Relaxed structures: amorphous SiO2/HfO2 with an oxide layer of 50% Sc and 50% Yb

Each slab has the added oxide between SiO2 below and HfO2 above. Learned potentials melted, quenched and relaxed it. DFT then relaxed only its middle, for up to 12 steps.

A slab (Hf24O108Sc4Si24Yb4), relaxed in r2SCAN:
164
Lattice="10.5 0 0 0 10.5 0 0 0 29" pbc="T T F"
O 8.869 8.301 5.293
O 10.175 5.834 5.414
O 6.502 7.397 5.54
O 6.655 10.052 5.543
O 0.759 0.532 5.55
O 0.396 3.266 5.596
O 6.299 2.237 5.679
O 8.28 4 5.694
O 0.887 8.255 5.855
Si 7.415 8.677 5.937
Si 10.03 7.358 5.981
Si 9.808 4.388 6.089
O 5.803 4.938 6.092
Si 6.811 3.659 6.286
Si 0.844 1.93 6.401
Si 6.358 0.833 6.524
Si 0.954 9.727 6.536
Si 6.037 6.415 6.735
O 2.39 1.992 6.964
O 4.859 0.7 7.24
O 2.43 9.941 7.204
O 7.738 0.859 7.423
O 4.779 7.23 7.377
O 9.678 7.114 7.544
O 10.222 1.77 7.601
O 7.6 8.695 7.58
O 10.159 9.803 7.558
Si 3.263 0.778 7.674
O 9.866 4.404 7.703
O 6.827 3.411 7.883
O 7.197 6.24 7.894
Si 9.21 0.554 8.07
Si 8.287 7.394 8.312
O 2.878 5.903 8.445
O 4.265 3.652 8.701
Si 3.914 7.117 8.72
O 1.472 3.607 8.827
Si 2.867 4.398 9.063
O 3.211 8.497 9.103
Si 5.893 3.51 9.218
Si 10.436 4.097 9.166
O 3.158 0.649 9.299
O 8.92 0.69 9.683
O 9.264 3.24 9.895
O 8.481 7.49 9.873
O 6.646 2.26 10.009
O 4.705 6.761 10.073
Si 3.205 9.74 10.159
O 6.138 4.691 10.338
O 0.26 5.284 10.278
Si 8.231 2.055 10.36
O 2.984 4.484 10.642
O 1.8 9.522 11.013
O 4.48 9.72 11.128
Si 5.487 5.918 11.184
Si 0.444 5.638 11.847
Yb 8.498 7.381 11.944
O 8.445 1.885 11.953
O 6.376 7.022 11.958
O 0.523 7.284 11.979
Si 3.197 4.447 12.191
Si 1.608 8.566 12.348
O 4.486 5.412 12.416
Sc 9.834 0.407 12.498
O 8.53 9.387 12.5
O 9.567 5.145 12.601
O 1.703 5.032 12.705
Sc 4.962 8.622 12.653
O 0.253 2.424 12.77
O 3.012 8.037 12.895
O 3.293 3.079 12.963
O 6.98 3.555 13.303
O 0.746 9.519 13.341
Hf 9.05 3.341 13.46
O 6.062 9.606 13.96
O 8.3 7.379 14.134
Hf 1.635 3.045 14.155
O 9.195 0.553 14.41
Hf 7.927 9.37 14.487
Si 6.59 4.241 14.683
O 2.089 1.302 14.8
O 6.091 5.815 14.794
O 10.313 3.24 15.136
O 8.1 4.358 15.34
O 2.639 4.405 15.358
Yb 0.605 10.255 15.397
O 5.462 3.609 15.694
Hf 4.203 5.491 15.684
Hf 7.896 6.595 15.902
O 4.03 7.435 15.909
O 9.535 8.799 16.047
O 2.547 9.582 16.136
Yb 3.575 1.067 16.225
O 6.922 8.325 16.282
Si 3.523 8.587 16.939
O 9.494 5.895 16.959
Yb 9.476 3.626 17.06
O 4.617 9.83 17.423
O 2.118 1.837 17.478
O 6.945 5.608 17.476
O 0.474 10.487 17.545
O 4.175 5.111 17.635
Sc 5.949 3.815 17.834
O 7.996 10.449 17.77
O 4.616 2.268 17.947
O 0.821 4.607 17.945
O 7.586 2.775 18.042
Hf 9.797 9.003 18.026
Hf 6.498 9.131 18.093
Sc 2.622 3.71 18.305
Si 10.445 5.925 18.333
O 3.203 7.784 18.299
O 0.43 7.433 18.497
O 8.163 7.999 18.677
O 9.892 2.274 18.839
Hf 1.007 1.104 19.163
Hf 8.175 1.253 19.238
Hf 7.47 6.272 19.317
Hf 4.14 6.373 19.308
O 5.815 7.6 19.261
Hf 4.097 0.967 19.389
O 9.357 5.393 19.487
O 6.082 0.118 19.639
O 5.91 4.953 19.742
O 2.571 10.263 19.706
O 2.614 2.343 19.806
O 2.727 5.092 19.808
O 9.66 10.325 19.761
O 0.797 1.046 21.389
O 4.301 1.042 21.388
O 7.805 1.045 21.392
O 0.801 6.297 21.401
O 4.303 6.292 21.398
O 7.808 6.294 21.396
O 0.804 3.77 21.597
O 4.3 3.765 21.586
O 7.806 3.768 21.591
O 0.805 9.017 21.589
O 4.306 9.015 21.583
O 7.809 9.017 21.586
Hf 2.553 4.884 21.884
Hf 6.053 4.883 21.878
Hf 9.555 4.886 21.885
Hf 2.555 10.132 21.868
Hf 6.057 10.133 21.872
Hf 9.556 10.136 21.875
Hf 0.802 2.294 22.979
Hf 4.301 2.294 22.974
Hf 7.803 2.297 22.979
Hf 4.306 7.548 22.978
Hf 7.808 7.548 22.979
Hf 0.805 7.55 22.984
O 2.551 1.001 23.339
O 6.052 1.001 23.345
O 9.553 1.004 23.349
O 6.058 6.253 23.349
O 2.555 3.443 23.411
O 6.05 3.443 23.401
O 9.552 3.445 23.411
O 2.555 6.255 23.355
O 9.555 6.256 23.359
O 2.558 8.698 23.402
O 6.056 8.695 23.4
O 9.556 8.7 23.406

A slab (Hf24O108Sc4Si24Yb4), relaxed in r2SCAN:
164
Lattice="10.5 0 0 0 10.5 0 0 0 29" pbc="T T F"
O 4.819 0.511 5.297
O 5.513 8.206 5.448
O 2.461 5.691 5.46
O 10.147 10.12 5.537
O 2.208 0.648 5.625
O 5.112 5.533 5.637
O 7.657 6.452 5.602
O 1.726 8.403 5.563
O 7.354 10.024 5.564
O 3.628 3.132 5.651
O 10.402 6.494 5.83
Si 5.764 9.775 5.892
Si 3.611 1.467 5.973
Si 6.106 6.777 6.04
Si 1.202 9.896 6.043
Si 3.704 4.766 6.063
Si 1.471 6.856 6.098
Si 8.765 9.824 6.381
Si 8.962 6.721 6.572
O 8.879 8.307 6.977
O 5.441 9.821 7.499
O 8.666 0.412 7.571
O 3.866 1.414 7.574
O 6.324 6.992 7.646
O 1.096 9.805 7.647
O 8.414 3.063 7.718
O 3.632 4.993 7.684
O 1.766 6.825 7.707
O 8.94 5.704 7.852
Si 5.03 0.634 8.39
O 6.371 1.542 8.441
Si 7.987 1.631 8.368
Si 3.048 6.274 8.528
Si 8.961 4.293 8.649
O 4.09 7.516 8.727
O 0.04 3.918 9.009
Si 5.671 7.378 9.065
Si 0.931 10.242 9.188
O 0.669 1.335 9.269
O 6.61 8.529 9.761
O 4.635 0.205 9.88
O 8.45 1.662 9.938
Si 0.722 2.792 9.938
O 10.218 9.471 9.896
O 2.738 5.689 10.007
O 2.239 9.803 10.001
O 8.232 4.246 10.106
O 2.247 3.111 10.221
O 5.522 6.388 10.379
Si 3.575 9.964 10.852
Si 8.624 2.897 10.963
Si 2.963 4.373 10.972
O 8.855 7.585 11.105
Si 7.434 8.41 11.175
O 10.262 2.926 11.325
O 4.085 8.5 11.323
Si 9.658 9.044 11.348
O 4.404 3.954 11.484
O 8.168 9.803 11.594
Si 4.976 7.208 11.695
O 3.308 0.371 12.163
O 7.849 2.829 12.344
O 6.427 7.795 12.329
O 2.141 4.617 12.369
O 0.126 9.18 12.587
O 4.45 6.391 12.949
Yb 0.567 3.903 13.514
Yb 4.127 4.145 13.573
Si 3.72 0.508 13.717
O 6.354 4.523 13.728
Si 7.66 3.613 13.751
O 0.736 1.798 13.918
O 8.989 4.593 13.95
O 3.733 2.043 14.236
O 4.944 10.085 14.154
Sc 6.078 6.499 14.269
Yb 0.256 9.959 14.516
O 0.436 5.877 14.818
O 2.509 10.44 14.786
O 7.747 2.583 14.949
O 8.161 6.809 14.883
O 2.284 3.955 14.967
Si 9.351 5.728 15.187
O 8.696 10.481 15.171
O 4.599 5.551 15.38
Hf 1.884 2.019 15.498
Sc 4.053 9.182 15.721
O 5.801 7.928 15.765
Sc 2.323 5.767 15.896
O 10.476 3.167 15.968
Yb 7.944 8.697 15.969
O 10.183 8.409 16.113
Hf 8.947 1.7 16.194
O 3.065 7.544 16.206
O 0.391 0.722 16.276
O 9.242 5.223 16.733
Hf 4.912 6.564 17.139
O 4.447 9.955 17.498
O 7.42 1.957 17.59
O 1.962 2.393 17.652
O 3.523 5.21 17.715
O 6.651 5.96 17.709
O 7.182 9.652 17.714
Hf 0.144 4.093 17.762
O 1.12 5.997 17.786
O 1.88 9.466 17.843
Hf 0.396 8.052 17.898
Sc 0.731 0.666 18.229
Hf 5.766 0.779 18.248
O 4.746 2.469 18.188
O 9.821 2.174 18.299
O 9.112 7.435 18.645
O 9.951 9.744 18.799
O 4.094 7.49 18.916
O 9.325 4.408 19.224
Hf 7.859 5.909 19.21
Hf 3.172 2.331 19.313
Hf 2.645 6.001 19.296
Hf 3.283 9.372 19.258
Hf 8.15 2.63 19.37
Hf 8.141 9.207 19.374
O 4.428 0.513 19.755
O 1.928 0.714 19.837
O 7.207 0.697 19.836
O 1.939 4.1 19.753
O 1.64 7.723 19.784
O 6.909 4.121 19.855
O 6.968 7.645 19.919
O 2.98 2.408 21.453
O 8.232 2.409 21.471
O 2.975 5.907 21.452
O 8.227 5.912 21.47
O 2.981 9.421 21.454
O 8.236 9.418 21.471
O 0.45 2.409 21.657
O 5.706 2.411 21.663
O 0.447 5.908 21.653
O 5.702 5.913 21.657
O 0.453 9.41 21.658
O 5.707 9.414 21.662
Hf 1.567 0.661 21.939
Hf 1.563 4.159 21.936
Hf 1.562 7.659 21.935
Hf 6.822 0.662 21.956
Hf 6.818 4.161 21.953
Hf 6.817 7.662 21.953
Hf 4.227 2.41 23.043
Hf 4.226 5.91 23.041
Hf 4.23 9.414 23.041
Hf 9.484 2.406 23.053
Hf 9.482 5.907 23.052
Hf 9.486 9.409 23.054
O 2.936 0.665 23.414
O 8.19 0.661 23.432
O 2.933 4.162 23.41
O 8.186 4.16 23.427
O 2.933 7.663 23.404
O 8.187 7.661 23.427
O 0.134 0.658 23.474
O 5.376 0.661 23.476
O 0.129 4.158 23.471
O 5.372 4.163 23.471
O 0.129 7.655 23.469
O 5.372 7.661 23.472

A slab (Hf24O108Sc4Si24Yb4), relaxed in r2SCAN:
164
Lattice="10.5 0 0 0 10.5 0 0 0 29" pbc="T T F"
O 3.032 5.545 5.338
O 3.666 2.724 5.415
O 1.016 7.548 5.372
O 8.821 7.913 5.639
O 10.329 9.98 5.563
O 4.324 0.111 5.799
O 6.169 8.656 5.763
O 1.853 0.997 5.946
O 6.963 6.157 6.003
Si 2.386 6.914 6.02
O 3.54 8.05 6
Si 10.304 8.427 6.041
O 9.912 2.078 6.059
Si 3.625 4.202 6.104
Si 3.38 1.358 6.266
Si 7.364 7.682 6.306
Si 4.714 9.126 6.344
Si 0.332 0.782 6.381
O 7.902 3.769 6.491
O 5.187 4.408 6.471
O 10.488 4.592 6.783
Si 6.7 4.818 6.849
Si 9.413 3.357 6.926
O 2.556 3.998 7.327
O 1.871 6.428 7.503
Si 1.29 4.928 7.739
O 10.494 8.426 7.671
O 3.558 1.579 7.873
O 7.48 7.823 7.906
O 4.841 9.188 7.945
O 0.295 0.471 7.985
O 9.469 2.91 8.487
O 6.757 5.049 8.46
Si 10.331 9.633 8.76
O 4.723 3.605 9.087
O 8.765 9.744 9.148
O 0.966 4.425 9.244
Si 4.262 2.042 9.279
Si 7.782 8.468 9.332
O 5.363 0.839 9.442
Si 5.105 9.734 9.436
Si 5.943 4.473 9.738
Si 10.355 3.34 9.753
O 6.419 8.984 10.012
O 0.679 9.775 10.135
O 8.582 7.393 10.236
O 3.84 9.309 10.389
O 0.378 1.982 10.467
O 6.817 3.48 10.646
O 5.421 5.729 10.635
O 3.501 1.996 10.741
O 9.494 4.168 10.796
Si 0.507 0.538 11.164
O 7.255 1.085 11.789
Si 8.883 7.255 11.821
O 3.062 5.851 11.875
Si 6.911 2.615 12.032
Si 4.599 6.177 11.959
Si 3.787 9.058 12.002
O 1.858 0.627 12.105
O 9.99 0.106 12.333
Si 3.327 1.438 12.272
Si 9.185 4.426 12.344
O 8.317 5.809 12.343
O 10.389 7.438 12.274
O 4.886 7.825 12.263
O 4.212 0.044 12.637
O 7.845 8.255 12.578
O 2.429 8.539 12.735
O 5.522 2.757 12.833
O 8.181 3.289 12.897
O 0.132 4.571 13.102
Yb 1.492 6.398 13.109
Yb 7.991 10.307 13.169
O 5.324 5.633 13.345
O 2.999 2.465 13.493
Sc 1.14 9.897 13.73
Sc 6.576 7.287 13.812
Yb 4.626 3.791 14.345
Sc 1.003 3.32 14.597
O 2.595 4.972 14.634
O 6.19 9.082 14.573
O 9.81 9.355 14.672
O 0.686 1.254 14.825
O 7.95 0.928 14.986
O 8.144 6.563 14.958
O 2.647 10.027 15.145
O 0.923 7.035 15.34
O 9.733 3.711 15.506
O 6.532 3.786 15.591
Hf 4.53 9.524 15.59
O 3.916 7.633 15.798
Hf 9.616 7.65 15.834
Hf 9.65 0.53 15.912
O 4.634 1.236 15.932
Hf 8.242 4.726 16.071
Hf 2.727 6.119 16.218
Sc 2.501 1.141 16.418
Yb 6.644 1.845 16.467
O 1.774 3.007 16.499
O 4.197 5.023 17.108
O 9.369 9.232 17.141
O 8.844 6.451 17.332
O 0.843 0.22 17.402
O 8.597 1.292 17.422
O 4.772 9.776 17.586
O 1.393 5.397 17.651
O 8.131 4.05 17.966
Si 10.474 9.669 18.309
O 3.105 1.987 18.475
Hf 1.605 3.373 18.451
O 6.399 1.881 18.691
O 6.076 6.979 18.734
O 0.651 8.253 18.692
O 3.322 7.089 18.933
Hf 4.683 5.452 18.954
O 10.367 2.681 19.104
Hf 8.107 5.711 19.051
Hf 4.696 0.936 19.165
Hf 4.821 8.534 19.173
Hf 8.62 1.795 19.261
Hf 1.304 6.512 19.279
O 9.721 10.4 19.549
O 2.816 4.656 19.656
O 6.402 4.697 19.721
O 10.025 5.411 19.675
O 3.356 9.918 19.704
O 6.181 9.913 19.732
O 1.213 0.888 21.283
O 4.721 0.89 21.277
O 8.223 0.884 21.287
O 1.21 6.136 21.283
O 4.719 6.135 21.279
O 8.215 6.135 21.283
O 1.214 3.611 21.471
O 4.717 3.614 21.472
O 8.214 3.607 21.472
O 1.218 8.863 21.474
O 4.722 8.865 21.462
O 8.224 8.86 21.474
Hf 2.964 4.731 21.765
Hf 6.468 4.732 21.766
Hf 9.963 4.73 21.765
Hf 2.971 9.983 21.761
Hf 6.474 9.983 21.761
Hf 9.971 9.983 21.772
Hf 1.216 2.147 22.863
Hf 4.718 2.148 22.861
Hf 8.216 2.146 22.867
Hf 1.215 7.397 22.863
Hf 4.718 7.4 22.856
Hf 8.217 7.395 22.864
O 2.972 0.859 23.228
O 6.468 0.859 23.23
O 9.971 0.858 23.244
O 2.966 6.111 23.229
O 6.468 6.109 23.235
O 9.965 6.106 23.235
O 2.965 3.299 23.291
O 6.466 3.3 23.296
O 9.964 3.298 23.292
O 2.971 8.55 23.286
O 9.968 8.548 23.299
O 6.466 8.551 23.286

A slab (Hf24O108Sc4Si24Yb4), relaxed in r2SCAN:
164
Lattice="10.5 0 0 0 10.5 0 0 0 29" pbc="T T F"
O 9.397 2.346 5.241
O 8.346 4.826 5.248
O 0.727 4.237 5.274
Si 9.644 3.925 5.643
O 1.41 1.772 5.711
O 10.32 10.194 5.732
O 3.377 3.662 5.918
O 6.551 6.678 5.855
Si 10.37 1.303 6.027
Si 1.814 3.294 6.121
O 2.364 9.515 6.236
Si 7.235 5.285 6.364
O 6.019 4.172 6.51
O 4.699 8.564 6.46
Si 0.819 9.331 6.687
O 4.219 6.012 6.779
Si 5.361 7.169 6.847
Si 4.443 4.417 6.902
O 0.429 7.787 7.015
O 9.6 4.135 7.23
Si 3.451 9.07 7.364
O 9.992 1.498 7.608
O 1.483 3.366 7.719
O 7.773 5.666 7.874
O 2.749 7.837 8.202
O 0.869 9.965 8.187
Si 0.24 4.218 8.348
O 4.112 3.984 8.427
Si 1.226 7.245 8.364
O 5.928 7.349 8.374
O 4.053 10.207 8.367
O 0.948 5.666 8.46
Si 10.428 0.563 8.862
Si 7.028 6.372 9.11
O 9.158 10.393 9.616
O 10.132 3.805 9.785
Si 4.61 4.726 9.816
O 6.163 5.159 9.802
O 0.549 7.71 9.796
O 0.78 1.467 9.888
Si 3.919 10.108 10.03
O 8.065 7.052 10.103
O 3.801 6.044 10.384
O 4.773 0.928 10.498
O 4.577 8.682 10.561
Si 0.041 2.597 10.761
O 4.372 3.591 10.924
O 2.547 10.147 10.853
Si 8.899 0.193 11.179
Sc 9.662 7.415 11.17
Si 4.207 7.319 11.345
O 9.286 1.784 11.431
Si 4.729 2.161 11.516
O 7.353 10.493 11.592
O 1.011 3.178 11.914
O 9.768 9.672 12.125
O 5.546 6.92 12.193
O 6.182 2.245 12.264
O 2.92 7.48 12.398
O 0.177 6.048 12.466
O 3.598 1.952 12.689
Si 6.789 0.86 12.846
Yb 2.071 9.615 12.79
O 8.293 6.956 12.905
Sc 1.861 5.911 13.26
Si 6.725 6.817 13.284
O 0.804 1.069 13.489
Si 0.726 2.702 13.452
O 5.606 0.07 13.577
O 8.048 1 13.873
O 9.878 3.427 13.924
O 6.753 5.283 13.904
Si 3.547 2.72 14.123
O 4.323 4.156 14.171
Sc 9.356 5.553 14.198
O 2.011 3.312 14.28
O 0.565 8.936 14.341
Hf 9.771 10.47 14.255
O 3.327 9.685 14.445
O 6.409 7.846 14.509
Si 4.591 0.057 14.844
Si 5.789 4.413 14.913
O 0.905 6.256 15.011
O 4.01 1.589 15.183
O 6.397 2.984 15.179
Yb 8.398 2.634 15.509
O 9.932 1.139 15.839
O 8.884 7.071 15.829
O 8.862 4.584 15.927
O 8.886 9.474 15.926
Hf 0.189 7.876 15.975
O 5.536 10.024 16.108
O 5.542 5.298 16.239
Hf 7.227 8.385 16.168
O 7.887 1.73 17.504
O 0.636 9.284 17.457
Hf 9.228 0.274 17.626
Yb 8.99 5.582 17.713
O 0.402 6.804 17.817
O 7.074 7.126 17.796
O 7.249 9.655 17.941
O 3.689 1.188 17.966
O 3.695 9.159 17.955
O 0.488 1.249 18.101
Hf 5.658 5.467 18.197
O 3.69 6.289 18.151
Hf 5.311 10.378 18.168
Hf 2.07 10.442 18.348
Sc 1.829 5.383 18.416
O 10.436 4.251 18.559
O 7.437 4.619 18.685
O 5.127 3.687 18.848
Yb 7.25 2.667 19.342
O 2.272 3.691 19.317
O 9.22 9.3 19.317
Hf 3.805 2.458 19.518
Hf 0.404 2.619 19.516
Hf 3.767 7.802 19.498
Hf 0.25 8.006 19.5
Hf 7.41 8.209 19.531
O 5.505 9.041 19.667
O 5.57 1.251 19.838
O 1.979 9.08 19.788
O 9.117 1.649 19.933
O 9.025 6.812 19.912
O 2.075 1.25 20.018
O 1.942 6.581 20.009
O 5.557 6.589 19.974
O 0.298 2.56 21.605
O 3.804 2.556 21.602
O 7.304 2.558 21.603
O 0.297 7.811 21.617
O 3.803 7.808 21.614
O 7.305 7.81 21.616
O 0.305 0.032 21.803
O 3.805 0.029 21.8
O 7.307 0.03 21.803
O 0.306 5.285 21.81
O 3.806 5.283 21.806
O 7.308 5.283 21.808
Hf 2.055 1.145 22.085
Hf 5.557 1.144 22.086
Hf 9.055 1.148 22.088
Hf 2.056 6.397 22.1
Hf 5.558 6.396 22.099
Hf 9.056 6.401 22.103
Hf 0.306 3.809 23.192
Hf 3.806 3.807 23.188
Hf 7.307 3.807 23.191
Hf 0.305 9.064 23.198
Hf 3.806 9.063 23.195
Hf 7.306 9.062 23.197
O 2.055 2.515 23.556
O 5.556 2.514 23.558
O 9.054 2.515 23.563
O 2.059 4.955 23.622
O 5.556 4.954 23.621
O 9.057 4.956 23.623
O 2.053 7.768 23.57
O 5.555 7.767 23.571
O 9.053 7.769 23.578
O 2.057 10.21 23.616
O 5.555 10.21 23.617
O 9.056 10.212 23.619

A slab (Hf24O108Sc4Si24Yb4), relaxed in r2SCAN:
164
Lattice="10.5 0 0 0 10.5 0 0 0 29" pbc="T T F"
O 9.19 0.723 5.195
O 6.332 1.3 5.175
O 3.861 0.31 5.338
O 1.359 10.039 5.421
O 3.289 8.157 5.602
O 3.444 5.372 5.754
Si 7.74 1.018 5.949
Si 4.929 1.329 6.029
Si 2.856 9.693 5.984
Si 10.483 0.13 6.067
O 4.402 2.863 6.109
Si 3.821 6.833 6.381
O 5.456 6.79 6.398
Si 3.469 4.04 6.704
O 7.414 4.981 6.668
O 7.447 10.14 6.731
O 1.947 3.514 6.754
O 8.003 7.577 6.764
O 0.426 1.409 6.937
O 7.867 2.301 6.936
O 9.841 3.925 6.902
O 9.927 9.384 6.94
Si 6.879 6.454 7.093
Si 0.567 2.962 7.328
Si 8.284 3.799 7.363
Si 8.409 9.022 7.369
O 5.157 0.792 7.562
O 3.045 9.826 7.614
O 3.082 6.84 7.859
O 3.98 4.497 8.209
O 5.314 8.679 8.382
Si 4.472 10.071 8.388
O 6.716 6.516 8.712
O 0.556 2.949 8.946
O 8.104 3.951 8.955
Si 3.514 5.835 9.015
O 8.279 9.181 8.961
Si 5.788 7.574 9.505
O 2.249 5.415 9.881
O 4.099 10.317 9.922
O 4.536 6.646 9.991
O 1.912 1.165 10.25
Si 0.865 2.361 10.428
Si 7.671 3.805 10.534
Si 8.165 8.832 10.527
O 6.652 8.207 10.711
Si 2.857 0.047 10.947
O 7.537 2.227 10.912
O 9.386 7.9 10.945
O 6.288 4.49 11.087
O 10.069 1.733 11.184
O 1.998 9.217 11.312
O 8.238 10.232 11.319
O 1.5 3.525 11.411
Si 2.288 4.957 11.424
O 8.88 4.412 11.459
Si 8.594 1.254 11.681
Sc 0.636 7.873 11.751
O 3.769 4.643 12.042
O 3.57 0.657 12.246
O 1.679 6.203 12.225
Si 5.362 4.871 12.384
O 5.629 6.429 12.78
Si 9.253 4.632 13.013
O 9.64 6.213 13.159
O 8.457 1.292 13.316
O 5.608 3.827 13.638
O 10.49 3.753 13.605
O 7.096 8.75 13.664
Si 5.916 7.621 13.914
O 0.417 8.254 13.882
Sc 4.039 0.304 14.015
O 4.57 8.595 14.041
O 8.142 4.295 14.131
Si 10.462 6.774 14.425
O 3.707 2.342 14.626
Yb 1.917 3.565 14.574
Yb 2.567 8.056 14.59
O 5.979 1.22 14.728
O 2.395 10.12 14.737
Hf 7.559 10.377 14.741
Si 5.266 2.762 14.822
O 1.426 6.069 14.832
Sc 9.366 2.599 15.003
O 6.186 6.754 15.233
O 0.815 2.062 15.435
O 9.138 0.688 15.603
O 9.669 6.469 15.811
Yb 0.636 10.486 15.834
Yb 7.64 5.474 15.93
O 5.547 3.379 16.302
O 7.797 9.173 16.35
O 1.556 8.196 16.447
O 1.93 4.283 16.555
O 8.638 3.658 16.674
Hf 1.155 6.14 16.958
O 7.446 6.55 17.896
O 0.843 10.367 17.901
O 2.817 6.768 17.989
O 3.403 1.747 18.05
Hf 8.158 8.462 18.103
O 6.95 1.656 18.181
Hf 5.148 2.797 18.228
Sc 1.791 3.126 18.229
O 10.374 7.4 18.27
O 10.359 2.324 18.399
Hf 8.485 3.08 18.548
Hf 1.831 8.656 18.548
O 3.589 9.461 18.699
O 1.013 4.974 18.79
O 3.723 4.121 19.003
O 6.516 4.088 18.976
O 6.572 9.178 19.028
O 8.929 10.004 19.237
Hf 0.019 0.686 19.648
Hf 7.062 0.405 19.75
Hf 3.254 0.574 19.74
O 8.855 4.721 19.661
Hf 3.364 5.907 19.687
Hf 7.009 5.862 19.709
Hf 10.286 6.138 19.827
O 5.152 1.509 20.095
O 5.147 6.656 20.123
O 1.722 1.965 20.189
O 1.533 9.879 20.188
O 8.627 1.8 20.264
O 1.684 7.105 20.267
O 8.543 7.216 20.252
O 3.397 0.638 21.87
O 6.899 0.637 21.869
O 10.401 0.637 21.868
O 3.398 5.887 21.874
O 6.896 5.889 21.873
O 10.401 5.888 21.873
O 3.399 3.16 22.066
O 6.899 3.16 22.064
O 10.398 3.159 22.061
O 3.401 8.412 22.063
O 6.897 8.409 22.067
O 10.398 8.409 22.064
Hf 1.648 2.041 22.354
Hf 5.148 2.042 22.354
Hf 8.648 2.041 22.354
Hf 1.649 7.292 22.357
Hf 5.147 7.29 22.36
Hf 8.648 7.291 22.358
Hf 3.398 4.625 23.455
Hf 6.899 4.625 23.453
Hf 10.399 4.625 23.452
Hf 3.4 9.876 23.451
Hf 6.899 9.875 23.453
Hf 10.399 9.876 23.45
O 1.647 0.665 23.826
O 5.149 0.66 23.821
O 8.648 0.661 23.823
O 1.648 5.916 23.829
O 5.146 5.911 23.829
O 8.649 5.912 23.827
O 1.646 3.474 23.881
O 5.149 3.47 23.883
O 8.649 3.472 23.881
O 1.65 8.726 23.88
O 5.148 8.719 23.888
O 8.649 8.722 23.884

A slab (Hf24O108Sc4Si24Yb4), relaxed in r2SCAN:
164
Lattice="10.5 0 0 0 10.5 0 0 0 29" pbc="T T F"
O 3.067 4.83 5.334
O 4.667 7.1 5.403
O 5.625 4.54 5.454
O 2.52 8.545 5.53
O 5.421 1.825 5.715
O 1.335 2.779 5.744
Si 4.436 5.567 5.848
O 4.965 9.688 5.847
O 0.708 10.421 5.787
O 0.04 7.7 5.864
O 9.241 5.176 5.975
Si 4.02 8.399 6.139
O 3.071 0.876 6.236
O 7.597 3.036 6.213
Si 1.106 8.886 6.247
Si 1.522 1.25 6.35
Si 5.995 3.208 6.319
Si 2.011 4.146 6.376
Si 4.64 0.647 6.481
Si 10.241 6.297 6.642
O 1.077 5.396 6.83
Si 8.636 4.002 6.944
O 4.352 5.691 7.469
O 9.753 3.099 7.685
O 2.792 3.655 7.73
O 5.402 3.393 7.843
O 3.855 8.33 7.769
O 1.115 1.322 7.895
O 1.316 8.785 7.874
O 5.012 0.699 8.065
O 7.817 4.798 8.1
O 9.558 6.74 8.062
Si 4.153 4.334 8.328
Si 10.461 2.067 8.703
Si 2.661 8.774 8.791
Si 8.626 5.834 9.03
Si 4.151 0.707 9.438
O 2.899 10.213 9.374
O 9.663 1.188 9.709
O 3.332 2.053 9.807
O 7.739 6.943 9.771
O 0.832 3.196 9.872
O 4.183 4.557 9.927
O 9.431 4.903 10.019
O 2.776 7.699 10.002
O 5.019 0.286 10.731
O 5.368 7.085 10.672
Si 2.059 2.35 10.758
Si 10.215 3.991 11.051
Si 6.916 7.113 11.148
Si 3.861 7.377 11.182
O 1.151 1.154 11.297
Si 9.966 1.13 11.505
O 9.036 10.275 11.465
O 9.41 2.718 11.612
Si 3.856 4.483 11.551
O 2.601 3.457 11.78
O 3.318 6.008 11.893
O 7.178 8.532 11.912
O 7.471 5.921 12.113
O 3.938 8.735 12.104
O 0.263 4.923 12.187
Si 4.547 10.254 12.193
O 5.034 3.972 12.546
Si 8.531 9.208 12.539
O 3.285 0.594 12.867
O 9.568 8.089 12.977
O 5.749 0.146 13.207
O 10.136 1 13.256
Yb 9.389 6.076 13.295
O 5.151 6.907 13.612
Sc 6.183 5.35 13.656
O 8.118 10.012 13.979
Si 9.063 0.864 14.428
Yb 5.743 2.129 14.379
Si 3.193 0.391 14.485
O 8.153 2.227 14.561
O 7.856 5.748 14.718
Yb 3.632 7.508 14.787
O 1.415 7.789 14.757
O 4.084 9.561 14.85
Sc 6.163 9.486 14.935
O 3.768 1.71 15.245
O 10.13 4.782 15.162
O 1.831 0.123 15.296
O 6.261 3.916 15.299
Hf 8.283 4.014 15.68
O 9.706 0.383 15.855
O 6.249 0.69 15.908
Sc 0.918 6.113 15.863
O 5.759 7.722 16.017
Hf 0.597 9.156 15.991
O 2.903 6.095 16.216
O 9.86 7.515 16.441
Yb 2.701 1.214 17.241
O 8.618 2.894 17.378
O 7.893 5.263 17.534
Hf 6.127 6.515 17.467
O 1.715 8.175 17.469
O 4.309 10.276 17.72
O 0.81 10.439 17.724
O 4.642 5.142 17.805
Sc 5.943 1.008 17.895
O 0.794 5.599 17.932
O 7.999 0.272 18.021
O 1.116 2.569 17.966
Hf 9.774 1.327 18.054
Hf 9.36 6.634 18.139
O 4.17 2.347 18.193
Hf 2.923 6.444 18.205
O 7.545 7.699 18.371
O 4.711 7.505 18.487
O 6.436 2.616 19.203
Hf 7.98 3.838 19.229
Hf 4.739 3.849 19.294
Hf 0.778 4.002 19.276
Hf 1.098 9.146 19.309
O 9.838 8.087 19.362
Hf 4.251 9.215 19.365
Hf 8.084 9.361 19.363
O 9.671 2.707 19.623
O 2.727 4.863 19.648
O 9.592 5.248 19.743
O 2.607 7.833 19.736
O 6.138 10.122 19.734
O 9.802 0.032 19.802
O 6.349 5.146 19.794
O 2.643 10.471 19.801
O 0.967 4 21.433
O 4.465 3.998 21.435
O 7.964 3.999 21.433
O 0.966 9.25 21.432
O 4.465 9.248 21.433
O 7.966 9.249 21.43
O 0.967 1.277 21.626
O 4.467 1.276 21.627
O 7.966 1.276 21.626
O 0.967 6.526 21.627
O 4.466 6.525 21.63
O 7.967 6.525 21.626
Hf 2.716 0.163 21.917
Hf 6.216 0.163 21.916
Hf 9.717 0.164 21.915
Hf 2.715 5.412 21.919
Hf 6.216 5.412 21.918
Hf 9.717 5.412 21.917
Hf 0.967 2.748 23.016
Hf 4.467 2.748 23.017
Hf 7.966 2.748 23.017
Hf 0.967 7.999 23.017
Hf 4.467 7.998 23.017
Hf 7.967 7.998 23.014
O 2.717 1.601 23.441
O 6.216 1.602 23.441
O 9.716 1.601 23.44
O 2.713 4.043 23.393
O 6.216 4.044 23.392
O 9.716 4.042 23.39
O 2.716 6.852 23.442
O 6.218 6.853 23.44
O 9.716 6.851 23.441
O 2.714 9.293 23.39
O 6.217 9.294 23.389
O 9.715 9.292 23.387
